Relaxed structures from a DFT study of Ti(CH3CH(CH3)O)2 adsorbed on Si/Ti-terminated Ti5Si3(0001)

They can include metastable forms and reference structures, such as a clean host or a free molecule. Learned potentials proposed many of the starting structures, and made any amorphous part.

A slab (C6H14O2Si36Ti55, net moment 0.7 μB), relaxed in rev-vdW-DF2 with the first 48 atoms held:
113
Lattice="12.894 0 0 -6.447 11.1665 0 0 0 25" pbc="T T F"
Si 6.447 0.807 6
Si 2.525 1.458 6
Si 10.369 1.458 6
Ti 0 1.858 6
Ti 4.838 2.793 6
Ti 8.056 2.793 6
Si 0 4.529 6
Si 3.922 5.18 6
Si 8.972 5.18 6
Ti 6.447 5.58 6
Ti -1.609 6.515 6
Ti 1.609 6.515 6
Si 6.447 8.251 6
Si -2.525 8.902 6
Si 2.525 8.902 6
Ti 0 9.303 6
Ti -4.838 10.237 6
Ti 4.838 10.237 6
Ti 4.298 0 7.276
Ti 8.596 0 7.276
Ti -2.149 3.722 7.276
Ti 2.149 3.722 7.276
Ti -4.298 7.444 7.276
Ti 4.298 7.444 7.276
Ti 1.609 0.929 8.552
Ti 11.285 0.929 8.552
Ti 6.447 1.864 8.552
Si 3.922 2.264 8.552
Si 8.972 2.264 8.552
Si 0 2.915 8.552
Ti 4.838 4.651 8.552
Ti 8.056 4.651 8.552
Ti 0 5.586 8.552
Si -2.525 5.987 8.552
Si 2.525 5.987 8.552
Si 6.447 6.637 8.552
Ti -1.609 8.373 8.552
Ti 1.609 8.373 8.552
Ti 6.447 9.308 8.552
Si -3.922 9.709 8.552
Si 3.922 9.709 8.552
Si 0 10.36 8.552
Ti 4.298 0 9.829
Ti 8.596 0 9.829
Ti -2.149 3.722 9.829
Ti 2.149 3.722 9.829
Ti -4.298 7.444 9.829
Ti 4.298 7.444 9.829
Ti 6.448 5.517 11.034
Si 6.451 0.771 11.091
Si 2.551 1.471 11.091
Si 10.341 1.481 11.094
Ti 0.001 1.838 11.074
Ti 4.856 2.798 11.07
Ti 8.03 2.794 11.074
Si 0.004 4.502 11.089
Si 3.892 5.188 11.076
Si 9.005 5.175 11.14
Ti -1.573 6.54 11.073
Ti 1.59 6.532 11.088
Si -2.549 8.933 11.087
Si 2.55 8.923 11.085
Ti 0 9.275 11.083
Ti -4.869 10.245 11.088
Ti 4.863 10.263 11.082
Si 6.432 8.208 11.172
Ti -4.289 7.429 12.422
Ti 4.321 0.007 12.531
Ti 8.607 0.005 12.544
Ti -2.133 3.729 12.546
Ti 2.154 3.727 12.54
Ti 4.237 7.44 12.519
Ti 1.566 0.901 13.442
Ti 4.843 4.601 13.428
Ti 11.314 0.917 13.455
Ti 6.443 1.878 13.456
Ti 0.022 5.581 13.459
Si 6.416 6.572 13.463
Ti -1.618 8.402 13.487
Ti 1.626 8.37 13.467
Si -2.444 6.044 13.607
Si -3.888 9.709 13.623
Si 3.933 2.26 13.667
Si 8.951 2.288 13.665
Si 0.009 2.884 13.684
Ti 8.096 4.702 13.723
Si 2.498 5.993 13.709
Si 3.964 9.72 13.679
Si 0.018 10.329 13.678
Ti 6.467 9.215 13.753
Ti 8.365 7.303 15.014
O 8.4 5.4 15.611
O 6.97 8.588 15.624
H 10.213 4.589 16.182
H 4.462 7.926 16.363
H 5.184 10.408 16.585
C 9.294 4.971 16.668
H 8.378 3.022 16.801
H 5.596 6.649 16.868
H -2.774 6.978 16.898
C 6.406 8.665 16.959
C 5.257 7.674 17.082
H -6.047 10.784 17.12
C 5.998 10.099 17.259
C 8.626 3.864 17.462
C -3.259 6.193 17.514
H 7.218 8.376 17.655
H 7.698 4.23 17.929
H 8.729 6.597 17.995
H 4.839 7.701 18.099
H 9.301 3.502 18.252
H -2.539 5.94 18.305
H 5.645 10.18 18.298

A slab (C6H14O2Si36Ti55, net moment 1.9 μB), relaxed in rev-vdW-DF2 with the first 48 atoms held:
113
Lattice="12.894 0 0 -6.447 11.1665 0 0 0 25" pbc="T T F"
Si 6.447 0.807 6
Si 2.525 1.458 6
Si 10.369 1.458 6
Ti 0 1.858 6
Ti 4.838 2.793 6
Ti 8.056 2.793 6
Si 0 4.529 6
Si 3.922 5.18 6
Si 8.972 5.18 6
Ti 6.447 5.58 6
Ti -1.609 6.515 6
Ti 1.609 6.515 6
Si 6.447 8.251 6
Si -2.525 8.902 6
Si 2.525 8.902 6
Ti 0 9.303 6
Ti -4.838 10.237 6
Ti 4.838 10.237 6
Ti 4.298 0 7.276
Ti 8.596 0 7.276
Ti -2.149 3.722 7.276
Ti 2.149 3.722 7.276
Ti -4.298 7.444 7.276
Ti 4.298 7.444 7.276
Ti 1.609 0.929 8.552
Ti 11.285 0.929 8.552
Ti 6.447 1.864 8.552
Si 3.922 2.264 8.552
Si 8.972 2.264 8.552
Si 0 2.915 8.552
Ti 4.838 4.651 8.552
Ti 8.056 4.651 8.552
Ti 0 5.586 8.552
Si -2.525 5.987 8.552
Si 2.525 5.987 8.552
Si 6.447 6.637 8.552
Ti -1.609 8.373 8.552
Ti 1.609 8.373 8.552
Ti 6.447 9.308 8.552
Si -3.922 9.709 8.552
Si 3.922 9.709 8.552
Si 0 10.36 8.552
Ti 4.298 0 9.829
Ti 8.596 0 9.829
Ti -2.149 3.722 9.829
Ti 2.149 3.722 9.829
Ti -4.298 7.444 9.829
Ti 4.298 7.444 9.829
Ti -1.552 6.543 11.04
Si 6.45 0.777 11.096
Si 2.551 1.466 11.087
Si 10.336 1.461 11.078
Ti -0.002 1.812 11.062
Ti 4.856 2.801 11.076
Ti 8.037 2.813 11.097
Si 0.019 4.498 11.146
Si 3.888 5.191 11.092
Ti 6.438 5.544 11.077
Ti 1.594 6.536 11.075
Si 6.441 8.214 11.088
Si -2.546 8.923 11.076
Si 2.557 8.918 11.092
Ti 0.006 9.284 11.069
Ti -4.863 10.243 11.091
Ti 4.863 10.248 11.083
Si 9.002 5.212 11.162
Ti -2.142 3.72 12.429
Ti 2.155 3.703 12.543
Ti 4.293 7.428 12.543
Ti -4.318 7.494 12.521
Ti -2.154 11.158 12.541
Ti 2.162 11.155 12.534
Ti -1.561 8.398 13.429
Ti 1.62 0.912 13.457
Ti 11.262 0.912 13.471
Ti 6.451 1.909 13.45
Ti 4.855 4.63 13.455
Si -2.474 6.048 13.474
Ti 1.591 8.366 13.455
Ti 6.457 9.282 13.472
Si -0.014 2.815 13.583
Si 8.989 2.238 13.669
Si 3.953 2.268 13.687
Ti 8.15 4.665 13.724
Ti -0.02 5.51 13.732
Si 2.492 5.992 13.667
Si 6.453 6.59 13.662
Si -3.944 9.727 13.713
Si 3.955 9.704 13.675
Si 0.013 10.354 13.662
Ti -2.159 4.006 15.034
O 8.94 4.651 15.623
O -0.441 4.838 15.612
H 1.259 3.748 16.045
H 8.326 6.58 16.029
C 0.454 4.263 16.604
C 8.584 5.67 16.603
H 6.537 4.976 16.683
H -0.746 2.455 16.783
H 1.571 6.104 16.793
H -2.248 6.291 16.914
C -0.316 3.242 17.432
C 7.369 5.182 17.373
C 1.045 5.385 17.439
C -3.124 5.976 17.503
H 7.607 4.259 17.923
H -1.116 3.725 18.014
H 0.257 5.918 17.992
H 0.355 2.733 18.139
H -2.857 5.095 18.109
H 7.042 5.949 18.092
H 1.766 4.976 18.163
H -3.38 6.794 18.192

A slab (C6H14O2Si36Ti55, net moment 2 μB), relaxed in rev-vdW-DF2 with the first 48 atoms held:
113
Lattice="12.894 0 0 -6.447 11.1665 0 0 0 25" pbc="T T F"
Si 6.447 0.807 6
Si 2.525 1.458 6
Si 10.369 1.458 6
Ti 0 1.858 6
Ti 4.838 2.793 6
Ti 8.056 2.793 6
Si 0 4.529 6
Si 3.922 5.18 6
Si 8.972 5.18 6
Ti 6.447 5.58 6
Ti -1.609 6.515 6
Ti 1.609 6.515 6
Si 6.447 8.251 6
Si -2.525 8.902 6
Si 2.525 8.902 6
Ti 0 9.303 6
Ti -4.838 10.237 6
Ti 4.838 10.237 6
Ti 4.298 0 7.276
Ti 8.596 0 7.276
Ti -2.149 3.722 7.276
Ti 2.149 3.722 7.276
Ti -4.298 7.444 7.276
Ti 4.298 7.444 7.276
Ti 1.609 0.929 8.552
Ti 11.285 0.929 8.552
Ti 6.447 1.864 8.552
Si 3.922 2.264 8.552
Si 8.972 2.264 8.552
Si 0 2.915 8.552
Ti 4.838 4.651 8.552
Ti 8.056 4.651 8.552
Ti 0 5.586 8.552
Si -2.525 5.987 8.552
Si 2.525 5.987 8.552
Si 6.447 6.637 8.552
Ti -1.609 8.373 8.552
Ti 1.609 8.373 8.552
Ti 6.447 9.308 8.552
Si -3.922 9.709 8.552
Si 3.922 9.709 8.552
Si 0 10.36 8.552
Ti 4.298 0 9.829
Ti 8.596 0 9.829
Ti -2.149 3.722 9.829
Ti 2.149 3.722 9.829
Ti -4.298 7.444 9.829
Ti 4.298 7.444 9.829
Ti 0 9.242 11.043
Si 2.547 1.479 11.085
Si 10.343 1.49 11.087
Ti -0.002 1.831 11.082
Ti 4.86 2.82 11.086
Ti 8.024 2.805 11.079
Si 0.004 4.494 11.089
Si 3.893 5.205 11.095
Si 8.998 5.194 11.089
Ti 6.447 5.563 11.074
Ti -1.59 6.522 11.07
Ti 1.581 6.516 11.069
Si 6.45 8.226 11.088
Si -2.557 8.913 11.081
Si 2.556 8.896 11.137
Ti -4.86 10.255 11.085
Ti 4.873 10.264 11.075
Si 6.433 0.764 11.174
Ti 2.164 11.144 12.421
Ti 4.237 0.005 12.522
Ti -2.124 3.732 12.529
Ti 2.162 3.724 12.544
Ti -4.297 7.447 12.54
Ti 4.319 7.459 12.545
Ti 8.01 4.62 13.433
Ti -1.603 8.322 13.431
Ti 1.629 0.927 13.474
Ti 11.285 0.954 13.479
Ti 4.866 4.64 13.453
Ti -0.004 5.605 13.453
Ti 6.469 9.302 13.459
Si -0.031 10.305 13.483
Si 9.006 2.263 13.606
Si 4.003 9.77 13.623
Si 3.965 2.279 13.693
Si 0.018 2.887 13.678
Si -2.515 5.983 13.668
Si 2.506 6.012 13.651
Si 6.456 6.601 13.691
Ti 1.651 8.432 13.728
Si -3.947 9.714 13.699
Ti 6.473 1.758 13.751
Ti 1.902 11.022 15.017
O 6.993 1.191 15.64
O 1.979 9.11 15.614
H 3.737 8.159 16.133
H 6.916 3.183 16.174
C 2.846 8.571 16.645
C 6.989 2.199 16.686
H 1.811 6.673 16.678
H 9.156 2.27 16.798
H 4.848 2.027 16.924
H 3.785 10.503 16.992
C 2.11 7.465 17.38
C 5.754 1.989 17.545
C 8.29 2.147 17.469
C 3.268 9.709 17.562
H 1.207 7.862 17.869
H 5.797 1.009 18.044
H 8.379 1.193 18.011
H 2.762 7.021 18.148
H 2.39 10.132 18.078
H 8.323 2.959 18.211
H 5.686 2.773 18.314
H 3.974 9.356 18.327

A slab (C6H14O2Si36Ti55, net moment 1.8 μB), relaxed in rev-vdW-DF2 with the first 48 atoms held:
113
Lattice="12.894 0 0 -6.447 11.1665 0 0 0 25" pbc="T T F"
Si 6.447 0.807 6
Si 2.525 1.458 6
Si 10.369 1.458 6
Ti 0 1.858 6
Ti 4.838 2.793 6
Ti 8.056 2.793 6
Si 0 4.529 6
Si 3.922 5.18 6
Si 8.972 5.18 6
Ti 6.447 5.58 6
Ti -1.609 6.515 6
Ti 1.609 6.515 6
Si 6.447 8.251 6
Si -2.525 8.902 6
Si 2.525 8.902 6
Ti 0 9.303 6
Ti -4.838 10.237 6
Ti 4.838 10.237 6
Ti 4.298 0 7.276
Ti 8.596 0 7.276
Ti -2.149 3.722 7.276
Ti 2.149 3.722 7.276
Ti -4.298 7.444 7.276
Ti 4.298 7.444 7.276
Ti 1.609 0.929 8.552
Ti 11.285 0.929 8.552
Ti 6.447 1.864 8.552
Si 3.922 2.264 8.552
Si 8.972 2.264 8.552
Si 0 2.915 8.552
Ti 4.838 4.651 8.552
Ti 8.056 4.651 8.552
Ti 0 5.586 8.552
Si -2.525 5.987 8.552
Si 2.525 5.987 8.552
Si 6.447 6.637 8.552
Ti -1.609 8.373 8.552
Ti 1.609 8.373 8.552
Ti 6.447 9.308 8.552
Si -3.922 9.709 8.552
Si 3.922 9.709 8.552
Si 0 10.36 8.552
Ti 4.298 0 9.829
Ti 8.596 0 9.829
Ti -2.149 3.722 9.829
Ti 2.149 3.722 9.829
Ti -4.298 7.444 9.829
Ti 4.298 7.444 9.829
Ti 8.002 2.823 11.038
Si 6.439 0.774 11.079
Si 2.549 1.473 11.09
Ti -0.008 1.824 11.081
Ti 4.851 2.805 11.07
Si 0.015 4.492 11.088
Si 3.892 5.2 11.089
Si 8.981 5.209 11.142
Ti 6.432 5.554 11.07
Ti -1.568 6.532 11.076
Ti 1.584 6.528 11.082
Si 6.453 8.214 11.096
Si -2.544 8.918 11.087
Si 2.555 8.912 11.086
Ti 0.005 9.276 11.084
Ti -4.852 10.246 11.072
Ti 4.871 10.247 11.084
Si 10.323 1.47 11.173
Ti -2.159 3.752 12.425
Ti 4.301 0 12.54
Ti 2.17 3.738 12.53
Ti -4.273 7.457 12.542
Ti 4.305 7.453 12.543
Ti 2.123 11.113 12.521
Ti 1.56 0.903 13.437
Ti 6.406 1.899 13.428
Ti 6.45 9.348 13.45
Si 8.909 2.267 13.469
Ti 4.859 4.637 13.451
Ti 0.02 5.569 13.484
Ti -1.602 8.396 13.457
Ti 1.616 8.39 13.473
Si 0.016 2.938 13.606
Si -2.431 6.029 13.633
Ti 11.205 0.992 13.742
Si 3.925 2.275 13.67
Ti 8.123 4.673 13.748
Si 2.509 6.015 13.678
Si 6.459 6.612 13.651
Si -3.949 9.733 13.69
Si 3.953 9.733 13.689
Si -0.008 10.337 13.698
Ti 10.495 3.572 15.018
O 10.965 1.728 15.628
O 8.886 4.568 15.633
H 8.043 7.091 16.229
H -0.052 1.266 16.358
H 6.437 5.1 16.655
H -3.131 6.916 16.652
C 11.839 1.515 16.761
H -0.583 3.639 16.899
C 8.577 5.117 16.941
C 8.742 6.628 16.943
H 4.793 10.618 16.956
H 7.095 3.573 17.308
C 7.181 4.668 17.344
C -0.971 2.821 17.541
C 11.31 0.353 17.581
H 9.312 4.675 17.643
H 10.931 3.095 17.939
H 8.536 7.024 17.949
H 10.307 0.583 17.972
H 11.982 0.144 18.427
H -0.279 2.739 18.391
H 6.952 5.008 18.366

A slab (C6H14O2Si36Ti55, net moment 2 μB), relaxed in rev-vdW-DF2 with the first 48 atoms held:
113
Lattice="12.894 0 0 -6.447 11.1665 0 0 0 25" pbc="T T F"
Si 6.447 0.807 6
Si 2.525 1.458 6
Si 10.369 1.458 6
Ti 0 1.858 6
Ti 4.838 2.793 6
Ti 8.056 2.793 6
Si 0 4.529 6
Si 3.922 5.18 6
Si 8.972 5.18 6
Ti 6.447 5.58 6
Ti -1.609 6.515 6
Ti 1.609 6.515 6
Si 6.447 8.251 6
Si -2.525 8.902 6
Si 2.525 8.902 6
Ti 0 9.303 6
Ti -4.838 10.237 6
Ti 4.838 10.237 6
Ti 4.298 0 7.276
Ti 8.596 0 7.276
Ti -2.149 3.722 7.276
Ti 2.149 3.722 7.276
Ti -4.298 7.444 7.276
Ti 4.298 7.444 7.276
Ti 1.609 0.929 8.552
Ti 11.285 0.929 8.552
Ti 6.447 1.864 8.552
Si 3.922 2.264 8.552
Si 8.972 2.264 8.552
Si 0 2.915 8.552
Ti 4.838 4.651 8.552
Ti 8.056 4.651 8.552
Ti 0 5.586 8.552
Si -2.525 5.987 8.552
Si 2.525 5.987 8.552
Si 6.447 6.637 8.552
Ti -1.609 8.373 8.552
Ti 1.609 8.373 8.552
Ti 6.447 9.308 8.552
Si -3.922 9.709 8.552
Si 3.922 9.709 8.552
Si 0 10.36 8.552
Ti 4.298 0 9.829
Ti 8.596 0 9.829
Ti -2.149 3.722 9.829
Ti 2.149 3.722 9.829
Ti -4.298 7.444 9.829
Ti 4.298 7.444 9.829
Ti -4.891 10.269 11.041
Si 6.462 0.766 11.093
Si 2.536 1.488 11.136
Si 10.341 1.479 11.089
Ti -0.013 1.835 11.072
Ti 4.88 2.81 11.072
Ti 8.031 2.804 11.082
Si 0.006 4.493 11.093
Si 3.9 5.196 11.089
Si 9.002 5.189 11.087
Ti 6.451 5.554 11.088
Ti -1.574 6.523 11.084
Ti 1.593 6.525 11.071
Si 6.439 8.22 11.079
Si 2.55 8.918 11.091
Ti -0.007 9.268 11.078
Ti 4.852 10.25 11.072
Si -2.571 8.91 11.173
Ti 4.282 0.02 12.418
Ti 8.623 0.017 12.53
Ti -2.138 3.729 12.544
Ti 2.165 3.731 12.544
Ti 4.303 7.446 12.541
Ti 8.565 7.391 12.522
Ti 1.553 8.348 13.439
Ti 6.407 9.337 13.432
Ti 11.299 0.916 13.454
Ti 6.467 1.849 13.488
Ti 4.843 4.674 13.46
Ti 8.064 4.668 13.472
Ti 0.003 5.619 13.452
Si -3.987 9.709 13.477
Si 4.013 2.305 13.612
Si 0.015 10.4 13.588
Ti 1.677 0.938 13.725
Si 8.955 2.295 13.68
Si 0.011 2.885 13.662
Si -2.493 6.017 13.685
Si 2.5 6.01 13.681
Si 6.439 6.61 13.706
Si 3.924 9.718 13.674
Ti -1.679 8.439 13.755
Ti -2.393 11.031 15.009
O 2.43 0.864 15.609
O -1.899 9.202 15.632
H 2.648 2.838 16.18
H 0.203 7.607 16.313
H 0.606 9.316 16.649
C 2.502 1.852 16.665
H 0.356 2.06 16.773
H -2.21 6.773 16.767
H 4.646 1.541 16.92
C -0.001 8.461 16.982
C -1.484 8.799 16.962
C 1.2 1.845 17.445
C -2.367 7.647 17.418
H -3.429 7.927 17.365
C 3.717 1.526 17.526
H -1.66 9.671 17.623
H 1.035 0.862 17.913
H 3.597 0.54 18.006
H 0.312 8.184 18.001
H 1.224 2.613 18.232
H 3.856 2.275 18.319
H -2.124 7.367 18.453
